Relaxed surfaces of DyIn3O6 (Pcca)

Miller indices refer to the conventional cell with roughly a = 10.3 Å, b = 10.3 Å, c = 10.3 Å. A slab's termination, or an adsorbate's site, needn't be the most stable one. Unless it was free, the lattice is the bulk crystal's, which may come from another functional.

A (111) slab (16 Dy, 48 In and 96 O atoms), relaxed in r2SCAN with the first 74 atoms held:
160
Lattice="14.5255 0 0 -7.2612 12.5923 0 0 0 26.3856" pbc="T T F"
O -0.35 4.364 10.92
O 3.666 10.156 10.941
O -3.357 10.753 10.928
O 5.274 0.77 11.086
O 11.24 4.217 11.128
O 5.264 7.64 11.122
O 1.941 0.796 11.205
O 12.818 1.222 11.226
O 6.986 10.552 11.213
Dy 0.228 2.253 11.526
In 1.544 5.418 11.547
In -3.362 8.572 11.493
In -5.448 11.265 11.502
In 1.815 11.265 11.502
In 5.176 11.672 11.517
In 3.629 2.12 11.714
In 10.892 2.12 11.714
In -0.002 8.416 11.714
In 7.261 8.416 11.714
Dy 7.03 1.987 11.902
In 9.346 5.161 11.911
In -1.818 5.568 11.926
In 5.445 5.568 11.926
In 3.359 8.26 11.935
In -1.547 11.415 11.881
O 8.966 3.018 12.202
O 5.317 3.444 12.223
O 7.536 6.281 12.215
O 10.544 0.023 12.3
O 1.984 3.47 12.341
O -5.267 9.193 12.306
O 3.354 6.079 12.5
O -3.669 6.677 12.486
O 0.347 12.468 12.508
O -1.702 9.315 12.682
O 0.034 6.467 12.783
O 1.639 9.446 12.779
O 5.616 11.575 13.618
O -5.576 11.695 13.603
O -0.122 1.966 13.692
O 6.988 8.492 13.848
O 3.748 1.838 13.873
O 11.158 2.368 13.903
O 3.902 8.358 14.037
O -1.928 11.858 13.997
O -1.993 4.974 14.066
O 5.626 5.504 14.147
O 6.994 2.171 14.181
O 9.192 5.109 14.158
In 8.854 9.604 14.445
Dy 11.121 0.158 14.493
Dy 1.813 2.93 14.508
Dy 9.076 2.93 14.508
In 5.222 3.35 14.475
In 7.531 6.478 14.459
In -0.003 0.026 14.68
In 7.26 0.026 14.68
In -3.634 6.322 14.68
In 3.629 6.322 14.68
In -1.596 3.039 14.916
In -0.273 6.166 14.902
In 2.036 9.293 14.886
Dy -1.818 9.714 14.853
Dy 5.445 9.714 14.853
Dy -3.863 12.485 14.868
O 1.632 7.139 15.214
O -1.933 7.535 15.203
O 0.264 10.473 15.18
O 3.356 4.285 15.324
O 9.251 7.67 15.295
O 9.186 0.786 15.364
O 0.27 4.152 15.513
O -3.899 10.276 15.458
O 3.51 10.805 15.488
O 5.505 3.223 7.712
O 8.98 3.166 7.753
O 7.173 6.188 7.752
O 7.111 0.041 8.009
O -3.491 6.165 8.023
O -0.252 6.448 8.101
O 3.782 6.578 8.124
O 1.868 9.401 8.118
O -1.81 3.441 8.21
O 5.289 9.231 8.25
O -1.606 9.621 8.189
O -3.476 12.491 8.17
In 7.247 4.197 8.525
Dy 1.788 7.226 8.525
Dy 3.958 4.421 8.641
Dy 9.043 7.01 8.567
In -2.016 7.531 8.553
In 0.241 10.683 8.559
In 8.774 1.267 8.687
Dy 5.45 1.324 8.77
Dy 10.681 4.12 8.822
In -0.142 4.436 8.8
In 3.615 10.386 8.818
In -3.476 10.537 8.813
In 5.668 7.209 8.888
Dy 12.729 1.365 8.981
In 2.12 0.818 9.066
In 6.911 10.289 9.081
O 5.304 11.773 9.146
O 0.35 1.922 9.153
O -5.736 11.266 9.18
O 1.826 4.966 9.33
O -3.946 8.558 9.335
O 2.096 11.87 9.377
O 10.667 1.877 9.554
O 3.5 2.422 9.57
O 7.582 8.328 9.602
O 7.276 2.326 9.759
O 8.951 5.276 9.809
O 5.589 5.15 9.852
O -1.635 7.391 10.664
O 1.695 7.515 10.699
O -0.026 10.358 10.668
O 12.84 0.96 15.74
O 1.628 1.05 15.738
O 7.386 10.677 15.736
O 5.621 3.286 16.548
O 7.271 6.116 16.53
O 8.903 3.287 16.655
O 6.889 0.096 16.807
O 10.96 5.947 16.826
O 3.893 6.616 16.818
O -1.917 3.53 17.109
O 5.202 9.244 17.111
O -3.236 12.512 17.071
O -0.368 6.43 17.325
O 1.927 9.099 17.281
O -1.65 9.662 17.28
In 1.817 6.998 17.35
In -2.189 7.517 17.368
Dy 0.306 10.684 17.406
In 3.914 4.394 17.509
In 9.051 7.042 17.525
In 8.83 1.24 17.571
In 0.083 4.142 17.627
In -3.748 10.461 17.597
In 3.681 10.683 17.608
In 5.449 1.472 17.65
In 5.788 7.162 17.673
In 2.045 0.983 17.84
In 12.694 1.348 17.842
In 10.548 4.044 17.76
In 7.265 4.219 17.836
Dy 7.114 10.422 17.897
O 1.91 5.046 18.107
O -3.929 8.435 18.136
O 0.194 2.056 18.228
O 3.556 2.375 18.219
O 2.044 11.812 18.169
O 5.401 11.834 18.204
O 10.737 1.977 18.311
O 7.486 8.307 18.276
O -5.499 11.501 18.289
O 7.192 2.177 18.614
O 5.54 5.27 18.602
O 9.019 5.207 18.656

A (011) slab (16 Dy, 48 In and 96 O atoms), relaxed in r2SCAN:
160
Lattice="10.27 0 0 0 14.5374 0 0 0 30.3376" pbc="T T F"
O 8.844 11.063 7.822
O 6.21 14.495 7.783
Dy 7.445 9.391 7.885
O 6.777 3.378 7.964
O 6.44 7.312 7.97
O 6.143 10.987 8.113
In 7.417 12.722 8.134
O 8.927 14.197 8.114
In 7.168 5.391 8.179
In 7.665 1.385 8.308
O 8.902 5.593 9.307
O 3.815 1.795 9.445
Dy 0.002 10.716 9.435
O 3.795 12.812 9.388
O 9.41 1.936 9.503
O 8.711 8.814 9.53
In 5.009 14.494 9.562
In 5.298 3.235 9.688
O 4.364 9.245 9.728
In 5.21 7.399 9.829
O 0.881 12.616 9.838
In 10.179 14.444 9.768
O 5.96 5.302 9.914
In 0.03 7.328 9.943
O 1.279 8.998 9.931
In 5.072 11.228 9.941
Dy 0.006 3.884 9.973
O 1.291 5.692 10
O 6.581 12.909 10.112
O 6.591 1.621 10.161
In 2.555 12.98 11.12
O 1.332 0.381 11.346
O 3.705 7.076 11.319
In 2.938 1.82 11.447
O 4.215 3.72 11.44
Dy 7.708 5.7 11.408
In 2.893 9.131 11.354
O 9.261 10.94 11.376
O 8.814 14.291 11.449
O 6.521 7.613 11.524
In 8.104 1.786 11.616
O 1.366 3.305 11.612
O 4.091 14.488 11.602
O 8.889 3.842 11.671
Dy 2.566 5.249 11.75
In 8.036 9.127 11.651
O 6.488 10.569 11.666
O 3.639 11.168 11.673
O 9.273 7.233 11.803
In 7.69 12.442 11.829
O 1.366 9.176 12.925
O 6.5 1.966 13.024
O 1.453 12.606 13.009
In 0.036 14.284 13.064
O 6.603 5.263 13.214
Dy 5.115 7.08 13.202
O 0.951 5.648 13.318
In 0.05 10.915 13.28
In 5.099 10.903 13.305
O 6.128 12.801 13.304
O 9.367 1.691 13.411
In 0.057 3.66 13.394
In 5.111 3.66 13.419
O 4.121 8.998 13.405
Dy 5.139 0.229 13.506
O 3.689 2.026 13.54
O 3.768 5.391 13.724
In 0.016 7.566 13.668
O 8.863 9.277 13.678
O 8.932 12.601 13.663
In 2.582 9.363 14.849
O 0.959 0.059 14.96
Dy 7.712 2.081 14.955
O 1.477 3.469 15.006
O 6.573 10.602 15.009
O 3.785 11.254 15.04
O 8.943 4.006 15.09
O 6.162 7.362 15.131
In 2.243 12.735 15.064
In 7.352 12.672 15.145
In 2.217 5.536 15.193
O 1.027 10.846 15.206
O 3.808 14.202 15.248
O 6.612 0.201 15.332
In 7.378 5.473 15.273
O 8.92 6.954 15.297
O 1.438 7.606 15.329
Dy 2.577 1.59 15.383
O 6.094 3.612 15.378
In 7.717 8.845 15.489
O 8.903 12.817 16.614
O 3.797 5.607 16.675
O 3.728 8.931 16.66
In 5.151 10.642 16.67
O 8.824 1.644 16.797
Dy 0.004 3.442 16.832
In 5.192 0.011 16.943
In 10.246 0.011 16.918
O 4.232 1.979 16.926
O 9.256 9.21 16.933
O 0.993 5.407 17.033
In 10.234 7.305 17.033
O 6.086 12.56 17.019
In 5.185 7.293 17.058
Dy 10.25 11.128 17.136
O 1.468 12.945 17.124
O 1.365 1.704 17.314
In 5.171 3.923 17.273
O 6.588 5.602 17.328
O 6.501 9.032 17.413
In 2.555 5.766 18.508
O 4.138 10.975 18.534
Dy 7.701 12.959 18.588
O 6.501 0.365 18.726
In 2.969 1.885 18.722
O 9.226 3.72 18.735
O 8.774 7.04 18.665
O 1.353 7.639 18.672
In 2.901 9.081 18.686
O 3.754 14.366 18.666
O 1.386 10.594 18.814
In 8.073 1.85 18.891
O 3.679 3.917 18.889
Dy 2.573 12.507 18.929
O 9.35 14.488 18.898
O 6.467 3.289 18.992
O 4.126 7.268 18.961
In 8.028 9.077 18.984
O 8.84 11.132 19.018
In 7.69 5.228 19.218
O 1.456 2.05 20.177
O 1.446 5.299 20.225
O 6.426 12.515 20.338
In 10.207 6.98 20.396
O 6.414 9.21 20.407
In 5.165 10.88 20.395
O 0.825 12.906 20.423
Dy 5.141 14.324 20.365
O 6.016 5.592 20.5
In 0.075 10.809 20.509
In 0.163 0.436 20.65
In 5.044 3.764 20.57
O 9.499 8.963 20.609
O 4.275 1.735 20.834
In 10.144 3.714 20.776
O 3.576 9.393 20.808
O 8.95 1.875 20.892
Dy 5.137 7.492 20.902
O 8.93 5.396 20.95
O 3.767 12.615 21.031
In 2.53 2.285 22.029
O 3.792 4.011 22.224
In 2.282 5.486 22.204
O 1.008 7.221 22.224
In 2.033 12.817 22.159
O 1.642 0.292 22.374
O 1.305 10.896 22.368
O 3.709 7.145 22.515
Dy 2.31 8.817 22.453
O 1.075 3.712 22.555

A (110) slab (16 Dy, 48 In and 96 O atoms), relaxed in r2SCAN with the first 66 atoms held:
160
Lattice="10.2722 0 0 0 14.5359 0 0 0 28.6458" pbc="T T F"
O 4.161 1.968 11.553
In 0 7.244 11.632
In 5.136 7.244 11.632
O 9.307 9.232 11.562
In 0 14.512 11.632
In 5.136 14.512 11.632
O 0.966 5.257 11.701
O 6.111 12.521 11.71
O 6.531 5.616 11.831
O 1.277 1.717 11.938
In 5.103 3.874 11.86
In 0.033 11.106 11.896
O 1.44 12.869 11.933
O 6.523 8.95 11.959
In 2.568 5.684 13.189
Dy 7.704 12.903 13.238
O 9.297 3.686 13.274
O 8.877 7.043 13.259
O 1.387 7.569 13.338
O 4.17 10.945 13.278
O 3.696 14.208 13.274
O 6.414 0.28 13.373
Dy 2.893 1.79 13.449
Dy 8.029 1.79 13.449
In 2.951 9.058 13.449
In 8.087 9.058 13.449
O 6.414 3.301 13.525
O 3.696 3.908 13.623
O 4.17 7.171 13.619
O 1.387 10.547 13.559
O 8.877 11.074 13.638
O 9.297 14.43 13.623
Dy 7.704 5.213 13.659
In 2.568 12.433 13.708
O 6.523 9.166 14.938
O 1.277 1.864 14.959
O 1.44 5.247 14.964
In 0.033 7.01 15.001
In 5.103 14.242 15.037
O 6.531 12.5 15.067
O 6.111 5.596 15.187
O 0.966 12.86 15.196
O 4.161 1.613 15.344
In 0 3.604 15.266
In 5.136 3.604 15.266
O 9.307 8.885 15.335
In 0 10.872 15.266
In 5.136 10.872 15.266
In 10.239 0.198 15.53
In 5.17 7.503 15.494
O 3.741 9.244 15.465
O 8.832 1.962 15.567
O 8.995 5.345 15.572
O 3.749 12.578 15.593
In 7.704 9.312 16.823
O 6.102 0.037 16.912
Dy 2.568 1.995 16.872
O 6.576 3.3 16.908
O 0.975 7.314 16.908
O 1.395 10.671 16.893
O 3.859 3.908 17.007
O 8.885 11.197 16.972
Dy 2.243 5.418 17.083
Dy 7.379 5.418 17.083
In 2.185 12.686 17.083
In 7.321 12.686 17.083
O 1.193 9.158 7.655
O 6.503 1.95 7.75
O 6.442 5.34 7.772
O 1.312 12.587 7.77
O 0.553 5.588 7.916
O 4.404 8.919 7.869
O 5.731 12.83 7.941
O 9.547 1.662 7.967
In 5.07 6.922 7.999
In 10.214 14.182 7.978
In 5.156 3.621 8.121
In 10.216 3.652 8.149
In 10.244 10.848 8.107
O 3.81 1.989 8.176
In 5.189 10.852 8.151
O 8.91 12.572 8.165
In 5.212 0.345 8.311
O 3.735 5.353 8.305
In 10.21 7.564 8.315
O 8.841 9.216 8.325
Dy 2.592 9.231 9.388
In 7.721 2.035 9.489
O 1.43 3.447 9.621
O 0.996 0.066 9.723
O 8.853 3.901 9.734
In 2.179 5.448 9.747
O 6.127 7.362 9.72
O 6.602 10.585 9.679
O 3.831 11.114 9.726
Dy 7.362 12.692 9.703
In 7.324 5.443 9.795
Dy 2.257 12.676 9.804
O 3.854 14.215 9.919
O 6.621 0.246 9.997
Dy 2.604 1.601 9.981
O 6.143 3.566 10.036
O 8.874 6.906 9.98
O 1.419 7.434 9.967
O 1.037 10.747 10.029
In 7.737 8.812 10.082
O 8.833 1.617 11.302
O 3.74 5.536 11.287
O 8.978 12.766 11.261
In 10.262 3.372 11.408
O 3.723 8.866 11.377
In 5.162 10.596 11.438
O 3.866 6.945 17.21
O 6.58 7.528 17.239
O 8.891 14.168 17.219
O 1.397 0.157 17.265
In 7.71 1.505 17.301
O 0.969 3.546 17.263
Dy 2.565 8.839 17.304
O 6.079 10.79 17.285
O 8.89 8.894 18.543
O 3.833 12.759 18.518
O 3.839 1.575 18.581
In 10.243 10.682 18.645
O 9.389 1.934 18.746
In 5.222 3.306 18.666
O 8.976 5.476 18.666
O 4.133 9.187 18.923
In 5.188 14.49 18.914
O 6.123 5.207 19.004
In 0.007 7.244 18.959
In 5.149 7.184 18.961
O 0.981 12.512 18.952
In 0.019 14.461 18.973
O 6.611 12.881 19.115
O 6.565 1.655 19.226
In 0.047 3.816 19.225
O 1.423 5.621 19.152
In 5.1 11.117 19.216
O 1.312 8.999 19.32
In 2.673 13.043 20.351
O 1.496 0.241 20.469
In 8.206 1.777 20.514
Dy 7.783 5.673 20.52
O 6.534 7.523 20.455
O 9.197 11.023 20.467
In 2.998 1.714 20.555
O 4.279 3.494 20.589
In 2.843 4.992 20.58
O 3.579 6.902 20.622
Dy 8.022 9.052 20.563
O 1.557 3.319 20.655
Dy 2.933 9.055 20.683
O 8.757 14.366 20.658
O 6.44 10.642 20.769
O 3.337 11.159 20.844
O 4.234 14.491 20.847
O 8.642 3.685 20.933
O 9.289 7.241 20.875
Dy 7.727 12.432 20.867

A (101) slab (16 Dy, 48 In and 96 O atoms), relaxed in r2SCAN with the first 66 atoms held:
160
Lattice="10.2868 0 0 0 14.5255 0 0 0 28.6676" pbc="T T F"
Dy 2.273 5.448 11.571
In 7.348 5.448 11.571
Dy 2.273 12.711 11.571
In 7.348 12.711 11.571
O 1.465 0.267 11.742
O 1.015 3.513 11.682
O 3.851 6.991 11.687
O 6.599 7.54 11.746
O 8.912 14.179 11.699
In 7.689 1.547 11.794
In 2.597 8.857 11.841
O 6.119 10.86 11.753
O 8.912 5.576 13.039
O 3.688 1.643 13.111
In 5.143 3.362 13.116
O 8.822 8.909 13.121
O 3.851 12.827 13.114
Dy 0 10.666 13.157
O 9.272 1.928 13.267
In 0 0.002 13.387
In 5.143 0.002 13.387
O 6.119 5.267 13.423
In 0 7.264 13.387
In 5.143 7.264 13.387
O 4.168 9.261 13.351
O 1.015 12.601 13.507
Dy 0 3.863 13.617
O 6.436 1.702 13.66
O 1.465 5.619 13.653
O 1.375 8.952 13.735
In 5.143 11.167 13.658
O 6.599 12.886 13.663
In 7.689 5.672 14.933
O 4.168 3.669 15.021
O 3.688 6.989 15.028
In 2.597 12.982 14.98
O 8.822 14.261 15.032
O 1.375 0.35 15.075
O 6.436 7.537 15.087
O 9.272 11.016 15.092
In 2.939 1.818 15.203
Dy 8.013 1.818 15.203
In 2.939 9.08 15.203
Dy 8.013 9.08 15.203
O 1.375 3.285 15.33
O 9.272 7.145 15.313
O 6.436 10.623 15.318
O 8.822 3.899 15.373
In 2.597 5.179 15.425
O 3.688 11.172 15.377
O 4.168 14.492 15.384
In 7.689 12.489 15.473
O 6.436 1.933 16.746
O 6.599 5.275 16.743
In 5.143 6.994 16.748
O 1.375 9.208 16.671
O 1.465 12.542 16.752
Dy 0 14.298 16.788
O 1.015 5.56 16.899
In 0 3.634 17.018
In 5.143 3.634 17.018
In 0 10.896 17.018
In 5.143 10.896 17.018
O 6.119 12.893 16.983
O 9.272 1.708 17.138
O 4.168 8.9 17.054
O 9.349 3.742 7.811
O 4.195 10.834 7.823
O 3.369 14.315 7.833
O 6.566 0.2 7.913
Dy 8.098 1.887 7.935
O 8.467 7.038 7.859
O 1.57 7.472 7.853
O 8.739 11.206 7.948
O 3.59 3.825 7.993
In 2.843 5.779 8.022
Dy 7.99 9.132 7.981
In 7.892 13.069 8.007
O 9.34 14.523 7.991
In 3.009 1.806 8.119
O 6.556 3.422 8.141
O 4.267 7.286 8.14
In 2.959 9.081 8.13
O 1.474 10.577 8.137
In 2.67 12.341 8.249
In 7.773 5.135 8.327
O 1.373 1.951 9.38
Dy 10.278 7.035 9.372
O 6.484 9.201 9.445
In 5.172 14.265 9.42
O 1.475 5.258 9.515
In 0.012 10.933 9.624
O 6.607 12.494 9.551
O 1.01 12.835 9.635
In 0.016 3.633 9.713
In 5.203 3.628 9.711
O 9.278 9.013 9.714
O 4.229 1.648 9.842
O 6.11 5.619 9.762
In 5.155 10.897 9.76
Dy 0.013 0.24 9.949
O 8.808 1.98 10.007
In 5.19 7.527 10.043
O 3.889 12.641 10.045
O 3.774 9.253 10.138
O 8.97 5.325 10.153
In 2.592 2.051 11.343
In 7.704 9.361 11.35
O 6.115 0.036 11.386
O 6.611 3.36 11.421
O 3.858 3.903 11.411
O 0.973 7.392 11.395
O 1.464 10.634 11.392
O 8.919 11.214 11.382
Dy 0.024 7.5 17.21
In 5.141 0.289 17.253
O 3.67 2.017 17.342
O 3.823 5.335 17.343
O 8.832 9.264 17.321
O 8.905 12.587 17.374
O 1.082 0.132 18.642
In 7.754 2.071 18.633
O 6.182 7.319 18.581
In 2.629 9.31 18.584
O 8.945 3.97 18.718
O 6.655 10.652 18.664
O 3.831 11.17 18.682
O 1.437 3.398 18.772
In 7.391 5.445 18.801
O 6.184 3.557 18.906
O 8.897 6.959 18.903
Dy 2.265 12.725 18.891
In 7.342 12.713 18.878
O 6.655 0.263 18.954
Dy 2.266 5.46 18.97
O 1.497 7.545 18.998
O 0.969 10.788 18.978
O 3.831 14.327 18.962
In 2.606 1.621 19.221
In 7.746 8.832 19.172
O 3.8 8.914 20.326
In 5.212 10.539 20.28
O 8.899 12.845 20.291
O 8.862 1.613 20.391
O 3.872 5.552 20.45
In 0.003 0.029 20.496
In 5.24 0.053 20.483
Dy 0.005 3.329 20.463
In 5.204 7.266 20.499
In 10.259 7.271 20.504
O 5.779 12.585 20.632
In 5.198 3.965 20.679
O 9.458 9.113 20.713
O 4.471 1.992 20.755
O 0.646 5.411 20.786
Dy 10.177 11.225 20.764
O 1.336 1.648 20.949
O 6.581 5.543 20.851
O 6.476 8.934 20.91
O 1.314 12.844 20.896
